Relaxed structures from a DFT study of the reaction Si-O + H2 → Si-H + H-O of one molecule with one Si-O bond in organosilicate glass (SiCOH) with one methyl group to each Si (modelled as Si22C22O33H66)

They can include metastable forms, forms that only their symmetry keeps from distorting, and reference structures, such as a clean host or a free molecule. Many lattices were held, and may come from another functional. Learned potentials proposed many of the starting structures, and made any amorphous part.

A cell of the film with the gas or its products, at a minimum along the reaction's path (22 C, 68 H, 33 O and 22 Si atoms), relaxed in r2SCAN+rVV10:
145
Lattice="11.7805 -0.0868 0.4694 -0.0951 12.0112 -0.5051 0.4679 -0.5009 11.1745" pbc="T T T"
O 1.183 5.543 -0.088
O 0.908 10.773 0.3
H 10.952 1.193 0.53
C 10.488 0.203 0.565
Si 2.621 5.679 0.674
Si 2.494 10.822 0.665
H 5.553 8.859 0.94
H 2.808 1.244 0.972
O 2.844 7.24 1.05
H 7.829 8.058 1.018
H 10.264 3.55 1.128
H 7.2 11.831 1.1
O 7.255 2.692 1.217
H 9.356 5.062 1.202
C 8.862 8.344 1.23
H 10.14 0.028 1.588
H 4.257 0.501 1.623
H 8.847 9.359 1.64
C 3.164 0.483 1.672
C 9.65 4.18 1.781
H 5.674 7.321 1.802
C 5.294 8.347 1.873
O 2.771 9.755 1.86
H 2.581 3.572 1.979
H 9.253 7.672 1.997
H 0.84 1.574 2.114
Si 3.462 8.3 2.135
C 2.727 4.635 2.19
Si 8.165 3.292 2.436
H 6.372 10.932 2.397
H 6.031 0.603 2.542
C 6.863 -0.104 2.606
H 10.292 4.526 2.598
H 3.737 4.741 2.608
H 2.86 0.764 2.684
H 5.825 8.84 2.694
C 0.193 2.091 2.824
H 0.456 3.152 2.83
H 10.942 1.918 2.945
H 6.838 5.312 2.927
H 2.013 4.934 2.963
H 11.194 9.071 2.971
O 8.644 1.998 3.325
O 9.254 11.522 3.417
C 7.108 4.402 3.476
Si 8.095 0.543 3.796
H 6.184 3.895 3.774
C 3.044 7.796 3.865
H 1.963 7.69 4.001
H 9.852 8.451 3.957
C 10.73 9.102 3.963
H 3.514 6.843 4.126
H 3.408 11.184 4.221
H 7.623 4.7 4.396
Si 10.312 10.825 4.448
Si 0.282 1.382 4.51
O 11.681 11.697 4.467
H 4.665 0.497 4.587
H 3.401 8.545 4.582
H 11.442 8.693 4.686
H 7.539 8.855 4.835
H 0.368 5.078 4.881
H 4.069 4.852 5.099
O 1.741 1.609 5.179
C 4.048 -0.064 5.295
O 7.393 0.701 5.258
H 1.433 9.889 5.341
H 6.656 10.317 5.298
H 4.622 11.445 5.495
C 7.176 9.437 5.691
H 1.559 4.15 5.809
C 0.955 5.063 5.807
H 1.628 5.925 5.786
O 10.912 2.003 5.877
O 9.638 10.871 5.939
H 5.364 5.619 6.037
C 4.45 5.021 6.111
Si 2.876 1.037 6.195
H 6.449 8.819 6.226
O 6.168 2.816 6.272
H 7.757 6.519 6.348
C 1.148 9.62 6.363
H 1.411 8.571 6.524
Si 7.19 1.603 6.575
H 3.703 5.599 6.661
O 3.606 2.356 6.795
Si 8.584 9.953 6.775
Si 4.814 3.426 6.949
H 11.839 9.617 6.91
O 8.59 2.188 7.095
Si 10.193 2.347 7.286
H 8.3 5.131 7.3
O 9.41 8.671 7.315
O 2.164 0.235 7.421
C 8.016 6.185 7.359
O 10.428 3.927 7.581
Si 1.945 10.756 7.571
O 6.511 0.684 7.727
Si 11.581 5.057 7.704
O 10.853 6.518 7.692
H 5.065 7.839 7.823
O 3.447 10.24 7.947
H 7.119 6.261 7.981
Si 9.409 7.205 8.016
O 8.065 10.815 8.058
H 10.694 0.257 8.469
O 5.063 3.675 8.534
H 1.508 7.797 8.488
C 10.818 1.325 8.672
O 0.56 4.918 8.664
H 2.934 6.795 8.826
C 5.373 8.275 8.778
H 6.461 8.395 8.767
H 11.882 1.51 8.852
O 1.066 10.879 8.928
Si 7.012 -0.149 9.03
H 7.781 3.789 8.975
Si 4.542 9.896 9.098
O 5.64 11.099 9.133
H 2.232 2.779 9.229
C 2.032 7.234 9.266
H 3.137 1.301 9.577
H 10.271 1.555 9.591
O 9.307 7.427 9.625
H 5.132 7.551 9.564
C 2.938 2.318 9.926
Si 0.93 5.91 9.911
Si 4.496 3.298 10.014
C 8.078 3.716 10.023
H 2.342 7.931 10.046
O 7.633 0.853 10.135
H 9.171 3.669 10.061
H 7.957 9.525 10.35
H 7.768 4.647 10.517
O 11.242 9.006 10.531
O 3.822 9.849 10.543
Si 7.264 2.284 10.845
O 5.644 2.456 10.801
O 4.254 4.714 10.8
Si 12.051 10.398 10.759
H 2.435 2.261 10.898
Si 10.334 7.7 10.867
H 7.512 9.783 10.888
O 11.334 6.422 11.002
H 10.086 -0.294 11.074

A cell of the film with the gas or its products, at a minimum along the reaction's path (22 C, 68 H, 33 O and 22 Si atoms), relaxed in r2SCAN+rVV10:
145
Lattice="11.7805 -0.0868 0.4694 -0.0951 12.0112 -0.5051 0.4679 -0.5009 11.1745" pbc="T T T"
O 1.066 5.606 0.128
O 10.824 7.127 0.138
Si 9.4 7.914 0.148
O 0.857 10.697 0.096
C 10.486 0.196 0.419
H 10.865 1.216 0.527
H 9.579 9.319 0.56
Si 2.417 10.807 0.568
Si 2.571 5.721 0.748
H 2.739 1.221 0.77
H 9.432 4.834 0.872
H 10.05 11.868 0.898
H 10.207 3.255 0.981
H 7.652 6.337 0.995
O 2.837 7.269 1.136
O 7.059 2.864 1.183
H 7.34 11.396 1.189
C 8.27 7.143 1.397
H 5.518 8.826 1.421
C 3.053 0.496 1.528
H 4.148 0.507 1.541
C 9.664 4.014 1.554
H 7.599 7.914 1.787
O 2.615 9.804 1.831
H 2.662 3.556 1.935
H 0.714 1.451 2.031
C 6.786 11.774 2.056
H 6.165 0.501 2.19
C 2.789 4.609 2.204
H 8.846 6.744 2.239
Si 8.142 3.304 2.333
H 10.356 4.406 2.307
Si 3.246 8.364 2.276
C 5.091 8.445 2.355
H 2.701 0.828 2.507
H 5.49 7.438 2.523
H 6.23 10.946 2.501
H 3.813 4.719 2.585
C 0.133 2.034 2.747
H 0.442 3.08 2.675
H 10.862 1.887 2.93
H 2.097 4.835 3.021
H 6.894 5.329 3.037
H 11.277 9.187 2.963
O 8.584 1.953 3.15
H 5.435 9.076 3.181
C 7.273 4.425 3.522
O 9.212 11.582 3.502
H 9.723 8.624 3.599
Si 8.038 0.55 3.749
H 1.483 7.831 3.948
C 2.576 7.856 3.923
C 10.647 9.151 3.859
H 6.426 3.891 3.963
H 3.479 11.359 3.977
H 4.661 0.71 4.189
H 2.941 6.854 4.175
H 7.927 4.726 4.348
Si 0.278 1.414 4.464
Si 10.286 10.846 4.474
H 11.167 8.567 4.626
H 2.921 8.529 4.715
O 11.741 -0.276 5.021
C 4.154 0.141 4.972
H 4.279 5.043 4.96
H 7.591 8.77 5.036
O 1.758 1.656 5.077
H 4.823 11.686 5.096
O 7.308 0.827 5.183
H 0.669 5.184 5.245
H 1.402 9.977 5.414
H 6.756 10.285 5.404
O 10.961 2.119 5.83
H 5.615 5.738 5.893
C 7.231 9.405 5.855
Si 3.025 1.188 5.978
C 4.66 5.209 5.972
O 9.673 10.807 5.995
H 1.688 4.234 6.336
C 1.083 5.144 6.26
O 6.306 2.964 6.378
H 1.737 6.011 6.385
H 7.805 6.679 6.406
H 6.464 8.848 6.399
O 3.701 2.562 6.514
H 3.953 5.856 6.498
C 1.064 9.913 6.453
Si 7.212 1.644 6.569
H 1.052 8.862 6.755
Si 4.887 3.611 6.857
Si 8.626 9.977 6.922
H 11.814 10.193 6.938
O 8.663 2.074 7.093
O 2.52 0.358 7.275
Si 10.244 2.381 7.258
H 8.284 5.246 7.316
C 7.984 6.293 7.415
Si 2.115 10.97 7.53
O 10.375 3.968 7.59
O 6.494 0.698 7.684
O 9.441 8.77 7.655
H 5.239 7.851 7.813
Si 11.489 5.091 7.948
O 10.775 6.556 7.88
O 3.511 10.202 7.887
H 7.043 6.326 7.968
O 8.117 10.947 8.124
Si 9.341 7.238 8.234
H 10.821 0.309 8.417
O 4.924 3.869 8.459
H 1.483 7.64 8.498
C 10.957 1.377 8.613
H 12.027 1.565 8.748
H 7.682 3.75 8.841
C 5.398 8.247 8.82
H 2.803 6.516 8.918
O 1.385 11.396 8.925
Si 6.985 -0.081 9.029
H 6.476 8.331 8.995
H 10.921 9.362 9.049
Si 4.57 9.875 9.079
O 5.658 11.089 9.119
H 2.08 3.036 9.152
C 1.964 7.1 9.316
H 2.943 1.509 9.365
O 11.983 4.833 9.484
H 5.008 7.507 9.527
H 10.453 1.612 9.555
C 2.786 2.499 9.795
O 9.154 7.328 9.846
O 11.574 9.242 9.756
Si 4.359 3.437 9.925
C 7.941 3.781 9.902
H 9.032 3.743 9.978
H 2.369 7.839 10.011
Si 0.401 10.669 10.011
O 7.526 0.957 10.138
Si 0.769 5.968 10.144
H 7.604 4.75 10.287
O 3.828 9.814 10.513
O 5.496 2.55 10.684
H 2.295 2.379 10.767
Si 7.115 2.399 10.793
O 4.127 4.816 10.77
H 10.089 -0.28 10.922

A cell of the film after the reaction (22 C, 68 H, 33 O and 22 Si atoms), relaxed in r2SCAN+rVV10:
145
Lattice="11.7805 -0.0868 0.4694 -0.0951 12.0112 -0.5051 0.4679 -0.5009 11.1745" pbc="T T T"
Si 9.403 7.924 0.143
O 0.839 10.72 0.088
O 1.124 5.676 0.15
O 10.832 7.143 0.171
C 10.457 0.208 0.421
H 10.823 1.233 0.534
H 9.574 9.325 0.57
Si 2.394 10.805 0.579
Si 2.659 5.732 0.709
H 2.756 1.219 0.846
H 9.453 4.871 0.91
H 7.687 6.288 0.932
H 10.032 11.871 0.901
H 10.211 3.284 0.999
O 3.041 7.263 1.077
H 7.38 11.453 1.146
O 7.079 2.859 1.172
C 8.221 7.15 1.339
C 3.037 0.474 1.597
H 4.132 0.466 1.636
C 9.669 4.038 1.58
H 7.475 7.897 1.625
H 5.518 8.923 1.773
O 2.552 9.755 1.808
H 2.741 3.553 1.865
H 0.671 1.423 2.01
C 6.82 11.783 2.028
H 6.168 0.493 2.189
C 2.868 4.601 2.154
H 8.738 6.831 2.25
Si 8.137 3.324 2.335
H 10.357 4.41 2.348
Si 3.195 8.336 2.299
H 3.888 4.702 2.545
H 6.304 10.921 2.455
H 2.667 0.794 2.572
H 0.492 3.067 2.646
C 0.137 2.037 2.737
C 4.994 8.556 2.662
H 10.857 1.934 2.95
H 11.258 9.195 2.944
H 2.168 4.813 2.967
H 6.864 5.35 2.98
H 5.449 7.603 2.956
O 8.576 1.986 3.174
C 7.231 4.454 3.488
H 5.154 9.269 3.478
O 9.243 11.608 3.476
H 1.26 7.444 3.566
H 9.721 8.634 3.623
Si 8.054 0.559 3.737
C 2.304 7.694 3.786
H 6.372 3.921 3.906
C 10.65 9.165 3.856
H 3.487 11.277 4.028
H 2.8 6.786 4.144
H 4.703 0.593 4.213
H 7.858 4.765 4.332
Si 0.311 1.42 4.452
Si 10.297 10.864 4.463
H 2.316 8.411 4.609
H 11.192 8.591 4.614
O 11.754 -0.265 5.024
C 4.172 0.061 5.006
O 1.811 1.634 5.02
H 4.291 5.058 4.952
H 7.619 8.759 5.015
O 7.319 0.792 5.177
H 4.82 11.611 5.157
H 0.739 5.154 5.284
H 1.409 10.024 5.413
H 6.754 10.247 5.409
O 11.036 2.149 5.845
C 7.253 9.374 5.845
H 5.641 5.735 5.879
Si 3.051 1.165 5.958
C 4.687 5.205 5.962
O 9.668 10.828 5.978
O 6.35 2.963 6.334
C 1.132 5.116 6.306
H 1.729 4.202 6.399
H 1.791 5.978 6.44
H 7.914 6.636 6.356
H 6.506 8.791 6.389
C 1.067 9.935 6.448
Si 7.247 1.639 6.547
O 3.75 2.54 6.457
H 3.988 5.841 6.51
H 1.072 8.88 6.737
Si 4.926 3.591 6.817
Si 8.642 9.972 6.905
H 11.81 10.193 6.928
O 8.706 2.074 7.045
O 2.507 0.386 7.272
Si 10.28 2.386 7.257
H 8.283 5.246 7.375
C 8.027 6.309 7.395
Si 2.103 10.999 7.532
O 10.404 3.966 7.621
O 9.488 8.78 7.631
O 6.531 0.719 7.683
H 5.173 7.853 7.838
H 7.063 6.418 7.897
O 10.816 6.557 7.87
O 3.498 10.238 7.896
Si 11.522 5.089 7.974
O 8.116 10.924 8.114
Si 9.385 7.248 8.214
H 10.865 0.301 8.396
O 4.962 3.813 8.422
H 1.469 7.697 8.52
C 10.954 1.368 8.621
H 12.007 1.588 8.82
H 7.726 3.706 8.82
C 5.382 8.273 8.826
H 2.794 6.566 8.91
H 6.467 8.366 8.942
O 1.36 11.422 8.92
Si 7.003 -0.082 9.022
H 10.902 9.383 9.044
H 2.103 3.003 9.128
Si 4.561 9.906 9.084
O 5.657 11.113 9.108
C 1.962 7.149 9.324
H 2.947 1.472 9.381
H 10.389 1.564 9.538
O 12.003 4.857 9.52
H 5.033 7.551 9.572
C 2.806 2.475 9.782
O 9.192 7.342 9.824
O 11.557 9.265 9.75
Si 4.388 3.4 9.887
C 7.953 3.768 9.887
H 9.042 3.763 9.995
H 2.382 7.879 10.02
Si 0.38 10.692 10.007
O 7.564 0.941 10.135
H 7.578 4.736 10.238
Si 0.789 6.007 10.168
O 3.821 9.857 10.52
O 5.518 2.518 10.664
O 4.162 4.795 10.7
H 2.321 2.389 10.76
Si 7.137 2.384 10.782
H 10.057 -0.276 10.929

A cell of the film after the gas was taken out (22 C, 66 H, 33 O and 22 Si atoms), relaxed in r2SCAN+rVV10:
143
Lattice="11.7805 -0.0868 0.4694 -0.0951 12.0112 -0.5051 0.4679 -0.5009 11.1745" pbc="T T T"
O 1.103 5.533 -0.006
O 0.871 10.758 0.272
C 10.477 0.202 0.519
H 10.92 1.202 0.523
Si 2.568 5.645 0.708
H 7.91 9.253 0.708
Si 2.453 10.801 0.663
H 5.475 8.961 0.867
H 2.894 1.217 0.976
O 2.817 7.2 1.08
C 8.813 8.759 1.079
H 7.306 11.649 1.09
O 7.25 2.713 1.199
H 10.26 3.602 1.153
H 9.33 5.101 1.243
H 10.124 -0.012 1.533
H 5.681 7.382 1.631
H 8.497 7.87 1.635
C 3.14 0.444 1.709
H 4.231 0.4 1.767
C 9.629 4.212 1.809
C 5.273 8.389 1.778
H 9.304 9.443 1.774
O 2.709 9.719 1.849
H 2.549 3.53 2.004
C 6.817 11.855 2.047
H 0.793 1.507 2.079
Si 3.453 8.289 2.122
C 2.71 4.591 2.214
H 6.133 0.586 2.36
Si 8.151 3.293 2.434
H 6.345 10.938 2.408
H 10.258 4.554 2.639
H 3.731 4.688 2.604
H 5.825 8.853 2.602
H 2.762 0.747 2.688
C 0.165 2.035 2.799
H 0.432 3.095 2.784
H 10.907 1.865 2.943
H 6.761 5.266 2.941
H 2.02 4.892 3.009
H 11.28 9.046 3.076
O 8.64 1.986 3.298
O 9.274 11.528 3.432
C 7.068 4.366 3.488
Si 8.102 0.527 3.77
H 6.165 3.825 3.788
C 3.111 7.798 3.872
H 9.804 8.462 3.869
H 2.039 7.658 4.046
C 10.698 9.078 4.004
H 3.621 6.863 4.127
H 3.44 11.198 4.154
H 7.578 4.68 4.406
H 4.691 0.515 4.502
Si 0.286 1.355 4.495
Si 10.306 10.813 4.478
O 11.688 11.668 4.498
H 3.467 8.566 4.569
H 11.3 8.62 4.796
H 7.505 8.866 4.899
H 0.55 4.969 5.024
O 1.758 1.597 5.132
H 4.097 4.859 5.102
C 4.085 -0.047 5.219
O 7.367 0.693 5.215
H 1.407 9.861 5.358
H 6.643 10.338 5.369
H 4.669 11.466 5.412
C 7.158 9.454 5.758
O 10.932 1.996 5.865
C 1.05 4.991 6
H 5.468 5.565 5.978
H 1.711 5.863 6.011
O 9.619 10.884 5.963
Si 2.912 1.038 6.133
H 1.66 4.088 6.083
C 4.526 5.021 6.096
O 6.2 2.789 6.32
H 7.725 6.555 6.342
H 6.432 8.845 6.304
C 1.174 9.597 6.394
Si 7.2 1.548 6.57
H 1.474 8.558 6.553
O 3.621 2.365 6.743
H 3.836 5.65 6.663
Si 8.591 9.953 6.818
Si 4.834 3.42 6.946
H 11.868 9.564 6.987
O 8.612 2.096 7.095
Si 10.207 2.317 7.276
H 8.277 5.142 7.252
C 7.999 6.196 7.341
O 9.431 8.664 7.313
O 2.228 0.221 7.361
O 10.394 3.905 7.565
O 10.841 6.494 7.635
Si 2 10.765 7.553
O 6.528 0.595 7.703
Si 11.543 5.028 7.774
H 5.172 7.849 7.848
O 3.498 10.236 7.936
H 7.114 6.262 7.979
Si 9.412 7.19 7.994
O 8.103 10.791 8.132
H 10.743 0.251 8.482
O 5.025 3.666 8.54
H 1.497 7.713 8.488
C 10.868 1.322 8.665
H 11.934 1.513 8.824
O 0.353 4.925 8.816
H 2.871 6.638 8.83
C 5.378 8.251 8.844
H 7.765 3.79 8.947
O 1.146 10.967 8.916
Si 7.028 -0.171 9.048
H 6.464 8.342 8.96
Si 4.556 9.884 9.12
H 2.199 2.751 9.232
O 5.673 11.07 9.181
C 2.009 7.15 9.274
H 3.111 1.271 9.546
H 10.336 1.569 9.588
O 9.336 7.378 9.608
H 5.03 7.512 9.574
C 2.911 2.28 9.917
Si 4.455 3.279 10.016
C 8.046 3.738 10.001
Si 0.848 5.925 10.011
H 2.384 7.86 10.014
O 7.623 0.882 10.117
H 9.139 3.699 10.056
O 11.277 9.054 10.333
H 7.722 4.674 10.474
O 3.793 9.848 10.543
Si 12.069 10.432 10.689
Si 7.243 2.306 10.833
O 5.62 2.463 10.807
O 4.173 4.685 10.801
Si 10.341 7.813 10.82
H 2.412 2.2 10.889
H 10.082 -0.29 11.02
O 11.33 6.559 11.153

A cell of the film with the gas or its products, at a minimum along the reaction's path (22 C, 68 H, 33 O and 22 Si atoms), relaxed in r2SCAN+rVV10:
145
Lattice="11.7805 -0.0868 0.4694 -0.0951 12.0112 -0.5051 0.4679 -0.5009 11.1745" pbc="T T T"
O 1.115 5.527 -0.064
O 0.818 10.792 0.272
C 10.353 0.114 0.513
H 10.747 1.131 0.56
Si 2.558 5.593 0.698
H 7.936 9.29 0.659
Si 2.388 10.794 0.702
O 2.877 7.141 1.047
C 8.8 8.73 1.033
H 5.458 8.965 0.971
H 9.887 11.864 1.005
O 7.592 2.725 1.104
H 7.334 11.78 1.053
H 3.017 1.194 1.181
H 8.418 7.852 1.563
H 9.001 5.436 1.79
H 9.319 9.366 1.751
O 2.592 9.637 1.825
C 3.099 0.372 1.895
H 5.708 7.469 1.879
C 5.221 8.451 1.908
H 0.74 1.535 2.037
H 2.414 3.509 2.03
H 4.165 0.227 2.094
H 10.24 4.236 2.141
Si 3.392 8.248 2.132
C 2.575 4.572 2.23
H 6.119 0.675 2.301
H 6.324 11.009 2.296
C 6.898 -0.067 2.502
C 9.28 4.632 2.481
Si 7.967 3.335 2.57
H 0.317 3.106 2.748
H 3.557 4.662 2.708
H 5.994 4.778 2.656
H 5.669 9.016 2.733
H 2.624 0.661 2.833
H 10.839 1.823 2.919
H 1.822 4.899 2.954
H 11.261 9.076 3.065
C 11.878 1.949 3.233
C 6.416 4.015 3.323
O 8.551 2.066 3.435
O 9.224 11.567 3.418
H 5.653 3.241 3.466
H 9.431 5.077 3.473
Si 8.045 0.562 3.791
H 9.774 8.479 3.833
C 2.979 7.726 3.857
H 1.9 7.594 3.989
C 10.659 9.104 3.981
H 3.471 6.784 4.117
H 3.416 11.163 4.233
H 6.607 4.474 4.298
Si 0.25 1.372 4.466
Si 10.254 10.836 4.457
O 11.636 11.689 4.489
H 4.672 0.476 4.567
H 3.314 8.481 4.579
H 11.251 8.654 4.786
H 0.42 4.928 4.924
H 7.477 8.873 4.855
O 1.733 1.597 5.089
O 7.286 0.645 5.232
C 4.047 -0.063 5.285
H 4.122 4.951 5.278
H 1.384 9.874 5.373
H 6.568 10.292 5.391
H 4.612 11.474 5.513
C 7.123 9.416 5.74
O 10.919 2.04 5.839
H 1.639 5.84 5.826
H 1.597 4.066 5.929
C 0.98 4.967 5.867
O 9.558 10.89 5.938
Si 2.85 1.046 6.139
H 7.793 6.487 6.243
O 6.133 2.773 6.31
C 4.462 5.039 6.314
H 5.37 5.65 6.327
H 6.431 8.76 6.276
C 1.178 9.592 6.411
Si 7.157 1.55 6.561
H 1.532 8.568 6.558
O 3.551 2.37 6.763
Si 8.553 9.935 6.793
H 3.687 5.562 6.882
O 8.576 2.135 7.022
Si 4.795 3.377 7.023
H 11.871 9.501 7.015
Si 10.174 2.318 7.249
H 8.232 5.126 7.283
C 7.997 6.193 7.28
O 9.424 8.659 7.272
O 2.125 0.249 7.356
O 10.396 3.89 7.6
O 10.836 6.484 7.591
Si 1.95 10.8 7.568
O 6.519 0.612 7.724
Si 11.552 5.022 7.712
H 7.085 6.344 7.864
Si 9.407 7.18 7.945
H 5.057 7.902 7.882
O 3.465 10.338 7.977
O 8.055 10.751 8.116
H 10.742 0.19 8.315
H 1.535 7.777 8.508
C 10.792 1.246 8.598
O 5.061 3.485 8.62
O 0.461 4.962 8.715
H 11.832 1.479 8.846
H 7.75 3.795 8.886
H 2.922 6.742 8.914
C 5.333 8.323 8.854
H 6.423 8.422 8.891
O 1.072 10.986 8.917
Si 7.029 -0.167 9.054
Si 4.522 9.959 9.154
O 5.66 11.127 9.224
H 2.344 2.437 9.309
C 2.02 7.219 9.314
H 10.189 1.379 9.499
O 9.318 7.363 9.559
H 5.042 7.597 9.621
H 3.316 1.038 9.774
C 8.078 3.755 9.925
H 9.172 3.76 9.94
Si 0.869 5.937 9.96
O 7.691 0.875 10.092
C 3.046 2.06 10.059
Si 4.532 3.149 10.122
H 2.329 7.925 10.086
O 11.285 9.002 10.316
H 7.738 4.679 10.412
O 3.765 9.927 10.58
Si 12.01 10.414 10.684
Si 7.38 2.31 10.818
O 4.177 4.57 10.842
Si 10.326 7.769 10.777
O 5.755 2.456 10.948
H 9.978 -0.396 10.991
H 2.509 2.021 11.012
O 11.304 6.498 11.085
H 11.718 3.043 11.184
H 11.041 2.745 11.263

A cell of the film with the gas or its products, at a minimum along the reaction's path (22 C, 68 H, 33 O and 22 Si atoms), relaxed in r2SCAN+rVV10:
145
Lattice="11.7805 -0.0868 0.4694 -0.0951 12.0112 -0.5051 0.4679 -0.5009 11.1745" pbc="T T T"
O 1.061 5.698 0.129
O 10.82 7.275 0.148
O 0.895 10.721 0.197
H 7.822 9.557 0.29
H 10.964 1.263 0.549
C 10.538 0.256 0.56
Si 2.613 5.683 0.647
Si 2.483 10.773 0.571
H 2.733 1.19 0.841
C 8.626 9.044 0.829
O 3.045 7.202 1.009
H 7.335 11.852 0.978
O 6.131 2.51 1.071
H 5.64 8.845 1.309
H 4.236 0.51 1.419
H 8.171 8.223 1.391
C 3.149 0.45 1.534
H 9.055 9.754 1.538
H 10.254 0.027 1.593
H 6.901 2.381 1.646
H 9.833 3.865 1.704
H 2.63 3.512 1.81
H 6.806 4.727 1.843
O 2.722 9.716 1.78
H 0.787 1.416 2.099
C 2.808 4.555 2.087
Si 3.406 8.285 2.18
C 5.246 8.456 2.253
H 6.789 10.849 2.332
H 5.999 0.31 2.402
H 7.936 5.992 2.36
H 5.716 7.482 2.437
C 6.994 -0.132 2.487
H 3.838 4.614 2.454
H 2.897 0.748 2.555
C 7.51 5.016 2.627
C 0.238 2 2.841
H 0.575 3.037 2.775
H 11.024 9.286 2.813
Si 8.934 3.846 2.887
H 2.137 4.81 2.913
H 10.964 1.878 3.032
O 8.398 2.274 3.001
H 5.548 9.135 3.059
H 6.952 5.144 3.562
H 9.505 8.738 3.555
Si 8.037 0.821 3.656
C 10.438 9.278 3.738
H 1.629 7.635 3.786
C 2.721 7.723 3.806
O 9.383 -0.037 3.991
H 3.378 10.816 4.043
H 3.136 6.745 4.071
H 10.075 5.49 4.267
H 4.842 -0.079 4.433
H 5.023 4.094 4.394
C 9.807 4.435 4.41
Si 10.197 10.975 4.41
Si 0.458 1.296 4.523
H 11.007 8.716 4.489
O 11.666 11.658 4.533
H 2.989 8.416 4.611
C 4.029 11.482 4.619
H 10.714 3.882 4.655
H 7.451 8.706 4.897
O 7.197 1.073 5.025
O 2.014 1.369 4.961
H 3.556 4.745 5.135
H 6.676 10.264 5.235
H 9.141 4.385 5.279
C 4.611 4.533 5.309
H 1.262 9.735 5.347
H 4.587 10.886 5.349
H 1.008 4.852 5.373
H 5.132 5.478 5.5
C 7.124 9.378 5.699
O 9.506 10.892 5.891
Si 3.118 0.746 5.984
O 11.33 2.027 6.054
H 7.819 6.31 6.275
H 6.342 8.86 6.263
C 1.264 4.831 6.438
C 0.924 9.633 6.383
Si 7.304 1.613 6.544
O 4.014 1.986 6.504
H 1.75 3.872 6.648
H 1.989 5.63 6.63
H 0.934 8.571 6.644
O 6.444 2.966 6.732
Si 4.859 3.356 6.695
Si 8.561 9.876 6.751
O 8.828 1.95 6.895
H 11.665 9.88 6.889
O 9.451 8.592 7.173
O 2.352 0.097 7.267
Si 10.359 2.235 7.334
C 8.018 6.124 7.337
H 8.232 5.058 7.448
O 6.687 0.46 7.496
O 10.862 6.407 7.538
Si 1.945 10.683 7.492
O 10.439 3.813 7.708
H 5.208 7.68 7.806
O 3.358 9.945 7.842
Si 11.542 4.978 7.939
H 7.104 6.339 7.897
Si 9.449 7.138 7.905
O 4.436 4.014 8.12
O 8.082 10.644 8.117
H 10.685 0.125 8.524
H 1.42 7.721 8.489
C 10.822 1.186 8.755
C 5.345 8.107 8.804
Si 6.981 -0.298 8.899
H 2.752 6.61 8.868
O 1.176 11.046 8.878
O 5.555 10.955 8.872
H 6.419 8.219 8.987
Si 4.49 9.73 8.991
H 11.863 1.338 9.054
H 2.602 1.555 9.079
H 8.143 3.596 9.135
H 1.729 3.094 9.248
C 1.923 7.184 9.299
O 11.909 4.938 9.528
H 4.961 7.378 9.526
O 9.418 7.363 9.515
H 10.18 1.428 9.607
Si 4.129 3.407 9.608
C 2.541 2.482 9.654
O 7.432 0.77 10.025
O 5.355 2.418 10.014
H 2.345 7.92 9.985
C 7.978 3.554 10.216
Si 0.75 6.056 10.16
O 11.251 9.155 10.217
H 7.555 4.519 10.522
O 3.815 9.791 10.457
Si 6.833 2.175 10.64
O 4.065 4.69 10.614
Si 12.093 10.485 10.639
H 2.259 2.229 10.683
H 8.959 3.454 10.695
Si 10.3 7.946 10.755
H 10.099 -0.241 11.122
